Relaxed surfaces of AlRh (Pm-3m)

Miller indices refer to the conventional cell with roughly a = 3.0 Å. A slab's termination, or an adsorbate's site, needn't be the most stable one. Unless it was free, the lattice is the bulk crystal's, which may come from another functional.

A (110) slab (7 Al and 7 Rh atoms), relaxed in r2SCAN:
14
Lattice="2.9777 0 0 0 4.2111 0 0 0 26.9732" pbc="T T F"
Al 0 0 7.102
Rh 1.489 2.106 7.267
Al 0 2.106 9.247
Rh 1.489 0 9.328
Al 0 0 11.375
Rh 1.489 2.106 11.395
Rh 1.489 0 13.487
Al 0 2.106 13.487
Al 0 0 15.598
Rh 1.489 2.106 15.578
Rh 1.489 0 17.645
Al 0 2.106 17.726
Rh 1.489 2.106 19.706
Al 0 0 19.871

A (211) slab (26 Al and 26 Rh atoms), relaxed in r2SCAN:
52
Lattice="5.1575 0 0 0 8.4221 0 0 0 30.1431" pbc="T T F"
Al 5.143 0 7.301
Rh 2.602 0 7.381
Al 3.377 2.153 8.337
Al 3.377 6.271 8.34
Rh 0.776 2.078 8.48
Rh 0.776 6.343 8.48
Al 1.68 4.211 9.431
Al 1.66 -0.001 9.618
Rh 4.243 4.211 9.592
Rh 4.234 0 9.712
Rh 2.55 2.119 10.846
Al 5.128 2.121 10.799
Rh 2.548 6.303 10.848
Al 5.126 6.301 10.801
Al 3.432 4.211 11.98
Al 3.402 8.421 12.047
Rh 0.838 0 12.059
Rh 0.854 4.212 12.056
Al 1.71 2.111 13.237
Al 1.705 6.311 13.245
Rh 4.288 2.108 13.258
Rh 4.283 6.314 13.259
Rh 2.572 0.001 14.475
Al 0.002 4.213 14.453
Rh 2.586 4.211 14.467
Al 5.149 8.42 14.463
Rh 0.866 2.105 15.668
Al 3.447 2.108 15.68
Rh 0.853 6.317 15.676
Al 3.436 6.315 15.69
Al 1.733 4.216 16.898
Rh 4.313 4.214 16.884
Al 1.728 8.416 16.906
Rh 4.308 8.42 16.885
Al 0.037 2.107 18.096
Rh 2.6 2.106 18.085
Rh 2.584 6.316 18.087
Al 0.007 6.316 18.163
Rh 0.891 4.225 19.296
Al 3.469 4.227 19.342
Rh 0.889 8.408 19.297
Al 3.468 8.406 19.344
Rh 4.361 2.106 20.432
Al 1.778 2.106 20.526
Rh 4.353 6.316 20.551
Al 1.759 6.317 20.712
Rh 2.662 0.027 21.664
Rh 2.662 4.184 21.664
Al 0.061 4.256 21.803
Al 0.061 8.375 21.806
Rh 0.837 2.105 22.762
Al 3.453 2.105 22.842

A (210) slab (24 Al and 24 Rh atoms), relaxed in r2SCAN:
48
Lattice="2.9777 0 0 0 13.3165 0 0 0 30.3198" pbc="T T F"
Al 0 0.231 7.303
Rh 1.489 2.04 7.967
Rh 1.489 8.655 8
Al 0 4.059 8.397
Al 0 10.548 8.454
Rh 1.489 12.553 9.099
Rh 1.489 5.919 9.213
Al 0 7.909 9.796
Al 0 1.324 9.851
Rh 1.489 3.304 10.543
Rh 1.489 9.969 10.538
Al 0 5.324 11.117
Al 0 11.952 11.137
Rh 1.489 0.63 11.831
Rh 1.489 7.33 11.868
Al 0 2.658 12.485
Al 0 9.308 12.493
Rh 1.489 4.658 13.158
Rh 1.489 11.309 13.171
Al 0 6.653 13.821
Al 0 13.308 13.826
Rh 1.489 1.994 14.494
Rh 1.489 8.659 14.511
Al 0 3.998 15.147
Al 0 10.651 15.173
Rh 1.489 5.989 15.809
Rh 1.489 12.655 15.825
Al 0 1.341 16.494
Al 0 7.995 16.498
Rh 1.489 3.339 17.148
Rh 1.489 9.99 17.162
Al 0 5.34 17.827
Al 0 11.99 17.835
Rh 1.489 0.701 18.488
Rh 1.489 7.318 18.452
Al 0 2.696 19.183
Al 0 9.324 19.203
Rh 1.489 4.679 19.782
Rh 1.489 11.344 19.777
Al 0 0.008 20.469
Al 0 6.74 20.524
Rh 1.489 8.729 21.106
Rh 1.489 2.095 21.221
Al 0 4.1 21.866
Al 0 10.589 21.923
Rh 1.489 5.993 22.32
Rh 1.489 12.608 22.353
Al 0 1.1 23.017

A (221) slab (30 Al and 30 Rh atoms), relaxed in r2SCAN:
60
Lattice="6.6583 0 0 -2.6633 7.9899 0 0 0 29.2283" pbc="T T F"
Rh 0.794 0.264 7.364
Al 1.357 2.638 7.75
Al -0.003 6.692 7.755
Rh 3.4 1.142 8.287
Rh 2.016 5.105 8.28
Al 2.723 7.563 8.545
Al 4.061 3.579 8.568
Rh -0.672 2.034 9.203
Rh -1.978 5.964 9.198
Al -0.015 4.433 9.526
Al 1.349 0.453 9.666
Rh 2.006 2.901 10.206
Rh 0.69 6.877 10.205
Al 4.012 1.336 10.64
Al 2.681 5.335 10.636
Rh 4.667 3.779 11.17
Rh 3.33 7.765 11.188
Al -0.003 2.223 11.606
Al -1.33 6.211 11.605
Rh 2.005 0.67 12.149
Rh 0.671 4.661 12.148
Al 2.673 3.114 12.635
Al 1.34 7.102 12.638
Rh 4.662 1.56 13.144
Rh 3.333 5.544 13.146
Al -1.328 3.998 13.613
Al -2.661 7.989 13.616
Rh 0.664 2.439 14.115
Rh -0.665 6.439 14.11
Al 2.663 0.888 14.614
Al 1.332 4.883 14.614
Rh 3.329 3.327 15.118
Rh 1.999 7.327 15.113
Al 5.324 1.776 15.612
Al 3.992 5.767 15.615
Rh 0.665 0.215 16.084
Rh -0.67 4.222 16.082
Al 1.324 2.663 16.59
Al -0.01 6.652 16.593
Rh 3.322 1.105 17.079
Rh 1.993 5.104 17.081
Al 3.993 3.554 17.624
Al 2.667 7.542 17.622
Rh -0.666 2.001 18.04
Rh 4.654 5.986 18.059
Al 1.314 0.44 18.588
Al -0.017 4.43 18.593
Rh 1.973 2.889 19.023
Rh 0.657 6.865 19.022
Al 3.978 1.322 19.562
Al 2.678 5.332 19.702
Rh 4.641 3.801 20.03
Rh 3.335 7.732 20.025
Al -0.06 2.202 20.683
Al -1.397 6.186 20.66
Rh 1.927 0.634 20.941
Rh 0.647 4.66 20.948
Al 2.667 3.074 21.473
Al 1.306 7.127 21.478
Rh 4.532 1.511 21.864
